Relaxed structures from a DFT study of these cases:
- an O vacancy with added 2 H near the interface of orthorhombic Hf0.5Zr0.5O2(100) on amorphous SiO2
- an O vacancy near the interface of orthorhombic Hf0.5Zr0.5O2(100) on amorphous SiO2

They can include metastable forms and reference structures, such as a clean host or a free molecule. Learned potentials proposed many of the starting structures, and made any amorphous part.

A periodic cell (H2Hf25O173Si37Zr25, charge +4), relaxed in r2SCAN:
262
Lattice="11.3069 0 0 0.0483 11.343 0 0 0 25.8547" pbc="T T T"
O 11.171 10.273 0.029
O 6.725 1.049 0.134
O 2.844 6.002 0.107
O 4.934 7.654 0.186
O 7.254 8.827 0.244
O 9.297 1.85 0.271
O 0.32 6.752 0.276
O 4.862 4.084 0.397
O 2.436 10.909 0.354
Zr 2.434 1.824 0.909
Zr 9.11 4.085 0.891
Hf 1.077 4.945 0.872
Hf 3.54 9.262 0.961
Zr 11.28 8.582 1.135
Zr 4.627 5.837 1.211
Zr 6.824 10.68 1.234
Hf 5.923 2.748 1.32
Hf 10.464 0.588 1.411
Hf 8.223 7.374 1.353
O 8.795 10.716 1.74
O 4.256 1.573 1.779
O 10.913 3.677 1.818
O 6.575 6.174 1.834
O 1.849 8.438 1.857
O 7.694 3.302 2.405
O 2.038 3.395 2.433
O 5.319 10.092 2.393
O 0.928 1.076 2.479
O 9.906 7.906 2.522
O 3.235 5.581 2.634
O 8.891 5.586 2.567
O 4.165 7.914 2.612
O 6.507 1.006 2.729
O 11.039 10.21 2.686
O 0.709 6.118 2.929
O 5.298 3.972 3.019
O 7.484 8.647 2.959
O 9.795 1.599 3.116
O 3.001 10.729 3.078
Zr 2.417 7.324 3.547
Zr 4.6 0.502 3.58
Zr 0.271 2.835 3.573
Zr 7.051 5.09 3.587
Zr 9.259 9.675 3.669
Hf 5.635 8.589 3.899
Hf 7.961 1.791 3.979
Hf 3.429 4.064 3.963
Hf 10.302 6.285 3.961
Hf 1.243 10.877 3.97
O 3.489 1.97 4.491
O 10.333 4.218 4.518
O 5.826 6.52 4.463
O 1.242 8.779 4.499
O 8.1 11.079 4.534
O 7.315 3.529 5.043
O 9.581 8.07 5.029
O 5.066 10.325 5.024
O 0.503 1.282 5.098
O 2.765 5.807 5.104
O 1.67 3.557 5.218
O 8.457 5.811 5.205
O 3.938 8.083 5.23
O 6.173 1.273 5.319
O 10.703 10.372 5.306
O 4.69 4.245 5.713
O 0.166 6.496 5.727
O 6.963 8.796 5.662
O 9.171 1.982 5.798
O 2.437 11.071 5.766
Zr 9.124 4.061 6.23
Zr 4.599 6.344 6.199
Zr 0.088 8.606 6.227
Zr 6.865 10.856 6.232
Zr 2.31 1.798 6.25
Hf 8.126 7.409 6.523
Hf 10.388 0.604 6.621
Hf 5.871 2.869 6.579
Hf 1.394 5.135 6.601
Hf 3.643 9.664 6.559
O 6.436 6.221 7.131
O 1.941 8.493 7.11
O 4.141 1.747 7.204
O 10.959 3.987 7.205
O 8.683 10.845 7.222
O 9.882 7.949 7.619
O 5.383 10.232 7.645
O 7.628 3.425 7.694
O 3.187 5.636 7.687
O 0.83 1.135 7.759
O 8.787 5.657 7.84
O 4.305 7.975 7.845
O 2.03 3.386 7.89
O 11.058 10.213 7.911
O 6.536 1.129 7.954
O 7.515 8.567 8.305
O 5.316 3.918 8.431
O 0.783 6.255 8.376
O 3.022 10.79 8.415
O 9.772 1.788 8.514
Zr 2.545 7.451 8.812
Zr 4.714 0.597 8.89
Zr 0.196 2.897 8.887
Zr 6.946 5.233 8.882
Zr 9.223 9.692 8.852
Hf 10.206 6.385 9.097
Hf 7.868 1.955 9.21
Hf 3.494 4.058 9.217
Hf 5.703 8.705 9.247
Hf 1.203 10.889 9.257
O 5.686 6.612 9.713
O 1.296 8.808 9.669
O 10.371 4.348 9.908
O 3.559 1.941 9.994
O 8.366 0.032 10.051
O 2.78 5.815 10.217
O 9.639 8.098 10.176
O 5.151 10.456 10.246
O 7.474 3.659 10.443
O 8.393 6.032 10.418
O 0.479 1.284 10.505
O 1.693 3.517 10.506
O 10.764 10.302 10.499
O 6.23 1.483 10.61
O 3.892 8.191 10.602
O 7.074 9.03 10.865
O 4.694 4.306 11.03
O 11.299 6.492 11.049
O 2.333 10.924 11.192
H 10.406 2.517 11.348
Zr 0.174 8.509 11.345
Zr 2.323 1.628 11.517
O 9.462 2.311 11.495
Zr 4.478 6.402 11.469
Hf 9.76 0.303 11.593
Zr 9.064 4.499 11.577
Hf 1.335 5.163 11.561
Zr 6.618 10.999 11.684
Hf 8.214 7.696 11.817
Hf 6.009 3.092 12.078
O 6.415 6.45 12.169
O 1.76 8.308 12.384
Hf 3.344 9.493 12.36
O 11.002 4.123 12.521
O 8.339 11.051 12.638
O 9.853 8.725 12.726
O 2.682 5.946 12.845
O 3.464 1.125 13.072
O 6.075 1.317 13.125
O 8.875 6.014 13.06
O 5.104 10.456 13.108
O 7.567 3.965 13.188
O 4.582 7.703 13.245
O 1.981 3.4 13.288
O 10.814 10.987 13.443
O 4.678 3.517 13.521
O 7.248 8.408 13.484
Si 6.119 7.299 13.599
Si 4.794 0.576 13.846
Si 0.465 3.843 13.921
H 0.016 0.069 14.136
Si 10.2 9.524 14.104
Si 7.898 5.273 14.197
O 2.679 9.882 14.215
Si 3.351 3.556 14.381
O 0.762 5.337 14.482
Si 2.265 6.062 14.469
O 11.16 2.576 14.639
O 6.571 6.123 14.651
O 0.22 8.876 14.71
O 3.242 4.985 15.137
O 2.304 7.45 15.217
Si 1.777 8.988 15.204
O 9.046 9.638 15.19
O 4.788 0.709 15.457
O 2.954 2.44 15.47
O 8.796 5.013 15.497
O 0.318 0.321 15.911
Si 11.084 1.843 16.11
Si 4.141 1.875 16.437
O 9.526 1.744 16.46
O 9.506 7.391 16.462
O 5.126 3.165 16.591
Si 9.119 8.958 16.69
O 1.667 9.59 16.709
Si 9.434 5.811 16.802
O 0.618 2.743 17.137
O 10.845 5.081 17.101
Si 0.45 10.56 17.171
O 7.546 3.082 17.422
O 10.362 9.749 17.378
O 7.704 9.121 17.461
Si 8.784 2.171 17.846
O 3.642 1.434 17.905
Si 6.079 3.569 17.851
Si 11.174 3.83 18.103
O 6.111 5.141 18.248
O 8.633 5.577 18.151
O 0.623 0.142 18.471
O 8.315 0.835 18.589
O 9.862 3.059 18.679
Si 7.034 8.901 18.956
O 5.589 2.674 19.097
Si 7.355 5.81 19.095
O 5.423 9.011 19.195
O 0.809 4.276 19.297
Si 4.243 1.827 19.395
O 7.345 7.383 19.374
O 1.29 6.871 19.632
O 0.674 9.396 19.853
O 7.733 9.987 19.921
Si 8.482 0.04 19.989
Si 0.309 10.949 19.977
O 4.648 0.477 20.148
Si 1.217 5.417 20.346
O 10.067 11.099 20.292
O 3.305 2.667 20.425
O 7.531 5.041 20.495
Si 1.532 8.218 20.504
O 3.081 8.664 20.469
Si 4.68 8.742 20.633
O 2.679 5.131 20.939
O 1.067 0.408 21.098
O 7.958 1 21.149
O 5.123 4.355 21.211
O 5.222 7.388 21.341
Si 3.606 3.927 21.439
O 0.189 5.492 21.601
Si 4.694 0.109 21.733
O 5.073 9.884 21.718
Si 6.613 4.599 21.752
O 0.92 7.975 21.995
O 3.289 0.375 22.432
Si 7.245 1.645 22.411
O 7.218 3.246 22.36
Si 1.716 0.627 22.546
O 5.771 1.006 22.536
Si 0.397 6.626 22.747
O 6.511 5.746 22.893
Si 5.482 6.994 22.887
O 3.403 3.69 23.039
O 1.424 2.111 23.133
O 4.091 6.678 23.643
O 10.356 6.728 23.631
O 6.192 8.208 23.723
O 1.201 10.911 23.656
O 8.113 1.322 23.756
O 1.581 6.256 23.778
Si 2.53 2.84 24.098
Si 2.798 6.937 24.598
O 3.333 1.735 24.962
O 2.632 8.465 25.13
Si 7.932 1.865 25.237
Si 10.17 6.418 25.217
Si 5.888 8.674 25.21
Si 1.124 11.095 25.235
O 1.869 3.566 25.458
O 10.674 4.763 25.482
O 7.439 3.371 25.608
O 5.208 10.096 25.607
O 0.592 1.219 25.79
O 8.63 5.873 25.797
O 9.669 7.968 25.818

A periodic cell (H2Hf25O173Si37Zr25, charge +4), relaxed in r2SCAN:
262
Lattice="11.3069 0 0 0.0483 11.343 0 0 0 25.8547" pbc="T T T"
O 6.737 1.063 0.112
O 2.849 6.014 0.115
O 4.93 7.671 0.147
O 9.308 1.851 0.229
O 7.26 8.825 0.212
O 0.319 6.742 0.271
O 2.447 10.922 0.33
O 4.874 4.089 0.401
Zr 2.47 1.838 0.877
Zr 9.127 4.083 0.876
Hf 1.086 4.942 0.854
Hf 3.55 9.279 0.951
Zr 11.315 8.598 1.08
Zr 4.653 5.86 1.18
Zr 6.85 10.689 1.195
Hf 5.957 2.762 1.315
Hf 8.251 7.381 1.329
Hf 10.493 0.609 1.382
O 8.819 10.725 1.714
O 4.293 1.577 1.753
O 10.931 3.67 1.804
O 6.599 6.178 1.816
O 1.866 8.444 1.863
O 0.97 1.089 2.437
O 7.737 3.31 2.398
O 2.072 3.416 2.419
O 5.377 10.106 2.379
O 9.953 7.91 2.486
O 8.92 5.597 2.559
O 4.204 7.933 2.579
O 11.083 10.213 2.617
O 6.557 1.018 2.715
O 3.322 5.586 2.651
O 0.755 6.096 2.918
O 7.523 8.647 2.931
O 5.35 3.942 3.036
O 3.065 10.724 3.008
O 9.832 1.602 3.109
Zr 2.469 7.313 3.528
Zr 4.651 0.524 3.551
Zr 0.315 2.852 3.552
Zr 7.079 5.104 3.582
Zr 9.291 9.681 3.606
Hf 10.342 6.287 3.94
Hf 5.678 8.597 3.877
Hf 1.31 10.87 3.89
Hf 7.999 1.812 3.974
Hf 3.474 4.064 3.972
O 5.872 6.541 4.449
O 3.517 1.971 4.478
O 10.388 4.234 4.53
O 1.317 8.772 4.494
O 8.192 11.111 4.546
O 0.563 1.271 5.017
O 7.372 3.554 5.05
O 9.623 8.078 5.006
O 5.113 10.344 4.985
O 2.79 5.805 5.111
O 10.751 10.348 5.149
O 1.698 3.547 5.224
O 8.5 5.837 5.199
O 3.965 8.081 5.187
O 6.22 1.298 5.295
O 7.025 8.828 5.637
O 4.742 4.268 5.699
O 0.209 6.493 5.722
O 2.461 11.082 5.707
O 9.252 2.038 5.824
Zr 2.348 1.796 6.249
Zr 9.149 4.113 6.233
Zr 4.641 6.355 6.198
Zr 0.118 8.584 6.164
Zr 6.902 10.894 6.231
Hf 10.443 0.542 6.406
Hf 8.159 7.431 6.532
Hf 3.728 9.684 6.503
Hf 5.921 2.893 6.588
Hf 1.434 5.123 6.618
O 6.501 6.229 7.109
O 4.173 1.828 7.174
O 1.938 8.716 7.208
O 8.708 11.084 7.247
O 10.95 3.966 7.294
O 9.911 7.971 7.628
O 5.444 10.236 7.6
O 11.011 10.176 7.647
O 7.726 3.397 7.709
O 3.204 5.66 7.673
O 0.663 1.176 7.756
O 4.335 7.975 7.761
O 6.515 1.158 7.91
O 2.075 3.377 7.868
O 8.863 5.69 7.889
O 3.151 10.909 8.219
O 7.553 8.647 8.28
O 5.377 3.961 8.417
O 0.794 6.262 8.365
Zr 2.582 7.435 8.817
Zr 9.25 9.784 8.797
Zr 4.74 0.654 8.896
Zr 0.201 2.979 8.937
Zr 7.038 5.242 8.885
Hf 1.307 10.618 8.863
Hf 3.537 4.024 9.231
Hf 10.242 6.572 9.196
Hf 5.709 8.743 9.221
Hf 7.838 1.913 9.252
O 9.848 1.924 9.437
O 5.79 6.626 9.69
O 1.255 8.759 9.655
O 8.303 11.288 10.02
O 3.756 2.077 10.066
O 10.61 4.552 10.122
O 2.778 5.77 10.226
O 9.592 8.31 10.24
O 5.187 10.498 10.193
O 10.834 10.556 10.198
O 1.687 3.431 10.448
O 7.512 3.694 10.407
O 3.911 8.127 10.372
O 8.488 6.051 10.459
O 1.94 0.106 10.572
O 6.283 1.499 10.562
O 6.948 8.919 10.947
O 4.763 4.411 11.028
O 0.081 6.81 11.024
Zr 4.518 6.471 11.34
Hf 1.122 5.221 11.39
Zr 0.182 8.893 11.442
Hf 9.857 0.418 11.535
Zr 2.404 1.626 11.587
Zr 9.076 4.434 11.642
O 0.271 1.658 11.737
Zr 6.729 10.914 11.658
Hf 8.245 7.667 11.874
H 11.247 2.524 12.016
Hf 6.005 3.06 11.955
O 8.973 2.271 12.085
O 6.38 6.419 12.194
O 1.924 8.895 12.284
O 10.981 4.205 12.649
O 8.437 10.951 12.562
O 2.109 6.106 12.897
O 9.93 8.327 12.858
O 10.915 10.544 12.914
O 3.458 0.44 13.027
O 6.132 1.276 13.023
H 8.588 2.149 12.968
O 8.784 5.882 13.08
Hf 3.53 9.491 13.132
O 4.391 3.004 13.212
O 1.91 3.273 13.277
O 7.38 3.917 13.26
O 4.555 7.654 13.307
O 5.442 10.346 13.351
Si 6.115 7.22 13.634
O 7.274 8.294 13.573
Si 4.94 0.527 13.839
Si 0.448 3.702 13.995
Si 10.289 9.453 14.013
Si 7.802 5.193 14.246
Si 3.282 3.465 14.252
Si 2.115 5.933 14.535
O 11.079 2.4 14.582
O 6.48 6.046 14.703
O 3.424 4.988 14.755
O 0.281 8.855 14.762
O 0.816 4.983 14.875
O 2.872 9.589 14.901
O 9.128 9.678 15.103
O 4.845 0.81 15.421
O 2.927 2.464 15.456
O 8.729 4.964 15.528
O 2.121 7.2 15.494
Si 1.66 8.759 15.591
O 0.254 0.2 16.018
Si 11.021 1.723 16.08
O 9.452 1.699 16.427
Si 4.136 1.932 16.41
O 9.402 7.392 16.387
O 5.09 3.241 16.558
Si 8.998 8.967 16.59
Si 9.375 5.822 16.795
O 0.528 2.721 17.059
O 10.787 5.121 17.129
O 1.391 9.372 17.053
O 7.539 9.102 17.311
Si 0.242 10.504 17.299
O 7.507 3.094 17.385
O 10.121 9.748 17.462
Si 8.742 2.172 17.809
Si 6.055 3.612 17.822
O 3.642 1.459 17.868
Si 11.13 3.818 18.048
O 6.074 5.178 18.226
O 8.589 5.611 18.156
O 0.402 0.136 18.564
O 8.278 0.851 18.575
O 9.816 3.062 18.638
Si 6.919 8.918 18.838
O 5.564 2.717 19.065
Si 7.307 5.852 19.081
O 5.309 9.005 19.116
O 0.781 4.256 19.245
O 7.269 7.428 19.32
Si 4.231 1.857 19.361
O 1.191 6.877 19.613
O 7.598 10.013 19.801
Si 8.362 0.044 19.968
O 0.547 9.401 19.968
O 4.661 0.517 20.116
Si 0.142 10.944 20.072
Si 1.161 5.405 20.297
O 3.276 2.684 20.385
O 3.004 8.668 20.413
O 9.903 11.054 20.418
O 7.486 5.095 20.489
Si 1.462 8.21 20.503
Si 4.603 8.752 20.574
O 2.634 5.149 20.884
O 0.911 0.467 21.133
O 7.787 1.016 21.096
O 5.076 4.401 21.16
O 5.159 7.411 21.303
Si 3.566 3.952 21.39
O 0.167 5.447 21.587
Si 4.646 0.127 21.695
Si 6.557 4.632 21.727
O 4.999 9.897 21.659
O 0.941 7.918 22.018
O 3.218 0.407 22.336
O 7.129 3.267 22.343
Si 7.154 1.665 22.394
Si 1.658 0.663 22.527
O 5.69 1.004 22.567
Si 0.393 6.569 22.74
Si 5.432 7.033 22.849
O 6.447 5.774 22.875
O 3.379 3.711 22.994
O 1.393 2.141 23.138
O 4.046 6.727 23.62
O 10.347 6.695 23.614
O 1.202 10.923 23.638
O 8.076 1.354 23.711
O 6.161 8.244 23.678
O 1.56 6.205 23.801
Si 2.531 2.857 24.069
Si 2.766 6.942 24.597
O 3.342 1.744 24.918
O 2.578 8.466 25.144
Si 7.936 1.879 25.203
Si 10.178 6.41 25.201
Si 5.89 8.69 25.177
Si 1.136 11.115 25.212
O 1.897 3.577 25.445
O 10.684 4.752 25.467
O 7.451 3.384 25.599
O 5.214 10.11 25.592
O 0.614 1.241 25.768
O 8.644 5.871 25.788
O 9.684 7.972 25.785
O 11.173 10.299 25.846

A periodic cell (H2Hf25O173Si37Zr25, charge +3, net moment 1 μB), relaxed in r2SCAN:
262
Lattice="11.3069 0 0 0.0483 11.343 0 0 0 25.8547" pbc="T T T"
O 11.182 10.268 0.031
O 6.736 1.046 0.141
O 2.86 5.997 0.12
O 4.946 7.647 0.194
O 7.264 8.828 0.241
O 9.308 1.855 0.279
O 0.335 6.756 0.282
O 4.872 4.084 0.396
O 2.446 10.905 0.364
Zr 2.437 1.825 0.923
Zr 9.116 4.091 0.911
Hf 1.089 4.95 0.895
Hf 3.551 9.261 0.983
Zr 4.639 5.829 1.233
Zr 11.288 8.583 1.151
Zr 6.832 10.677 1.249
Hf 5.927 2.749 1.333
Hf 10.471 0.589 1.424
Hf 8.229 7.378 1.363
O 8.802 10.72 1.742
O 4.261 1.575 1.78
O 10.919 3.677 1.827
O 6.588 6.175 1.836
O 1.858 8.434 1.857
O 7.698 3.301 2.416
O 2.04 3.395 2.432
O 5.317 10.089 2.395
O 0.935 1.078 2.485
O 9.908 7.91 2.53
O 3.229 5.578 2.636
O 8.897 5.588 2.57
O 4.168 7.91 2.62
O 6.507 1.006 2.736
O 11.045 10.213 2.688
O 0.708 6.119 2.925
O 5.301 3.987 3.01
O 7.485 8.658 2.954
O 9.799 1.599 3.122
O 3.006 10.725 3.074
Zr 4.602 0.501 3.594
Zr 0.273 2.838 3.589
Zr 7.057 5.095 3.605
Zr 2.422 7.322 3.565
Zr 9.267 9.68 3.687
Hf 5.642 8.589 3.915
Hf 7.964 1.793 3.996
Hf 3.433 4.066 3.977
Hf 10.305 6.29 3.974
Hf 1.25 10.877 3.982
O 3.489 1.972 4.484
O 10.337 4.221 4.524
O 5.829 6.523 4.455
O 1.242 8.781 4.492
O 8.101 11.084 4.536
O 9.581 8.075 5.034
O 5.07 10.329 5.028
O 0.507 1.284 5.106
O 7.319 3.537 5.057
O 2.761 5.803 5.101
O 1.672 3.555 5.214
O 8.463 5.817 5.207
O 3.946 8.079 5.234
O 6.179 1.281 5.324
O 10.706 10.376 5.299
O 4.701 4.24 5.705
O 0.168 6.5 5.717
O 6.968 8.804 5.664
O 9.173 1.985 5.799
O 2.448 11.074 5.76
Zr 4.594 6.337 6.217
Zr 0.092 8.611 6.24
Zr 2.312 1.803 6.26
Zr 9.129 4.069 6.253
Zr 6.865 10.871 6.252
Hf 8.121 7.415 6.537
Hf 10.39 0.611 6.634
Hf 5.892 2.875 6.608
Hf 1.38 5.132 6.615
Hf 3.648 9.663 6.573
O 6.434 6.232 7.113
O 1.949 8.504 7.093
O 4.156 1.74 7.193
O 10.957 3.964 7.216
O 8.686 10.834 7.216
O 9.874 7.97 7.626
O 7.651 3.428 7.723
O 3.17 5.637 7.667
O 5.396 10.223 7.653
O 0.847 1.128 7.769
O 8.797 5.67 7.837
O 2.03 3.379 7.878
O 4.296 7.972 7.853
O 11.073 10.211 7.878
O 6.565 1.128 7.968
O 0.762 6.3 8.337
O 7.498 8.553 8.33
O 5.296 3.935 8.405
O 3.041 10.783 8.397
O 9.777 1.733 8.513
Zr 2.523 7.439 8.821
Zr 4.743 0.605 8.871
Zr 0.202 2.88 8.928
Zr 6.951 5.249 8.898
Zr 9.236 9.705 8.852
Hf 10.19 6.426 9.127
Hf 3.487 4.045 9.22
Hf 1.226 10.88 9.234
Hf 7.9 1.994 9.302
Hf 5.691 8.666 9.269
O 1.282 8.824 9.639
O 5.641 6.593 9.716
O 10.511 4.412 9.936
O 3.565 1.907 9.978
O 8.371 11.301 10.146
O 2.73 5.785 10.177
O 9.576 8.143 10.194
O 5.122 10.447 10.259
O 7.295 3.733 10.39
O 8.405 6.005 10.405
O 10.733 10.352 10.419
O 1.707 3.432 10.478
O 0.432 1.268 10.571
O 6.194 1.454 10.588
O 3.858 8.175 10.626
O 7.024 9.006 10.92
O 11.289 6.621 11.007
O 4.625 4.274 11.052
O 9.136 2.277 11.158
O 2.314 10.908 11.171
Zr 0.155 8.592 11.336
Hf 1.125 5.093 11.419
Hf 9.88 0.511 11.468
Zr 2.335 1.612 11.514
Zr 4.381 6.352 11.485
Zr 9.064 4.35 11.551
Zr 6.596 10.977 11.603
Hf 8.208 7.623 11.822
Hf 6.013 3.084 12.058
O 6.352 6.403 12.152
O 1.727 8.39 12.401
Hf 3.343 9.493 12.355
O 10.968 4.017 12.551
O 9.802 8.762 12.719
O 8.385 11.243 12.749
O 2.472 5.915 12.764
O 8.85 5.992 13.046
O 3.476 1.033 13.058
O 6.107 1.266 13.099
O 5.151 10.408 13.106
O 7.544 3.917 13.215
O 1.982 3.282 13.298
O 4.526 7.628 13.265
O 10.819 11.033 13.377
O 4.675 3.419 13.513
O 7.217 8.348 13.493
Si 6.081 7.24 13.586
H 8.201 0.169 13.667
Si 4.822 0.535 13.826
Si 0.476 3.748 13.912
H 0.089 0.084 14.019
Si 10.207 9.564 14.066
Si 7.892 5.246 14.177
O 2.732 9.846 14.254
Si 3.34 3.511 14.353
Si 2.182 6 14.404
O 11.156 2.48 14.633
O 0.735 5.199 14.575
O 6.55 6.072 14.643
O 0.216 8.932 14.691
O 3.261 4.981 15.023
O 2.211 7.385 15.17
Si 1.78 8.948 15.186
O 9.061 9.713 15.175
O 4.828 0.705 15.439
O 2.965 2.427 15.488
O 8.793 5.007 15.489
O 0.344 0.285 15.937
Si 11.092 1.798 16.118
Si 4.171 1.864 16.422
O 9.493 7.408 16.409
O 9.53 1.688 16.477
O 5.14 3.165 16.576
Si 9.123 8.975 16.662
O 1.667 9.516 16.711
Si 9.429 5.824 16.768
O 0.598 2.739 17.134
O 10.837 5.102 17.111
Si 0.476 10.513 17.173
O 7.559 3.101 17.385
O 7.707 9.136 17.442
O 10.365 9.735 17.382
Si 8.777 2.175 17.837
Si 6.093 3.583 17.825
O 3.694 1.415 17.898
Si 11.163 3.84 18.09
O 8.63 5.617 18.128
O 6.114 5.155 18.223
O 0.684 0.084 18.478
O 8.257 0.868 18.6
O 9.851 3.066 18.668
Si 7.037 8.915 18.94
O 5.617 2.696 19.084
Si 7.354 5.826 19.072
O 5.427 9.036 19.194
O 0.795 4.278 19.294
Si 4.282 1.833 19.384
O 7.33 7.397 19.364
O 1.297 6.869 19.645
O 0.624 9.371 19.913
O 7.751 9.989 19.909
Si 8.474 0.057 19.983
Si 0.315 10.939 19.982
O 4.705 0.497 20.155
O 10.072 11.154 20.243
Si 1.214 5.41 20.348
O 3.327 2.664 20.407
O 3.078 8.691 20.449
O 7.528 5.05 20.47
Si 1.536 8.213 20.523
Si 4.678 8.761 20.63
O 2.676 5.114 20.935
O 1.06 0.399 21.112
O 7.958 0.983 21.172
O 5.124 4.362 21.207
O 5.209 7.404 21.34
Si 3.611 3.917 21.436
O 0.195 5.486 21.611
Si 4.708 0.126 21.739
Si 6.618 4.609 21.734
O 5.071 9.897 21.72
O 0.966 7.952 22.024
O 7.226 3.255 22.338
O 3.294 0.4 22.412
Si 7.252 1.655 22.424
Si 1.72 0.631 22.554
O 5.778 1.015 22.561
Si 0.419 6.607 22.768
O 6.523 5.761 22.869
Si 5.482 7.002 22.885
O 3.408 3.673 23.033
O 1.42 2.115 23.136
O 4.099 6.667 23.643
O 10.375 6.723 23.643
O 6.188 8.213 23.725
O 1.223 10.911 23.665
O 8.124 1.346 23.765
O 1.6 6.227 23.796
Si 2.531 2.838 24.107
Si 2.813 6.929 24.613
O 3.329 1.727 24.963
O 2.649 8.459 25.131
Si 10.183 6.418 25.232
Si 5.892 8.672 25.22
Si 1.136 11.092 25.248
Si 7.941 1.87 25.255
O 1.877 3.568 25.465
O 10.684 4.766 25.498
O 7.445 3.374 25.621
O 5.213 10.094 25.614
O 0.6 1.216 25.795
O 8.639 5.875 25.802
O 9.68 7.967 25.826
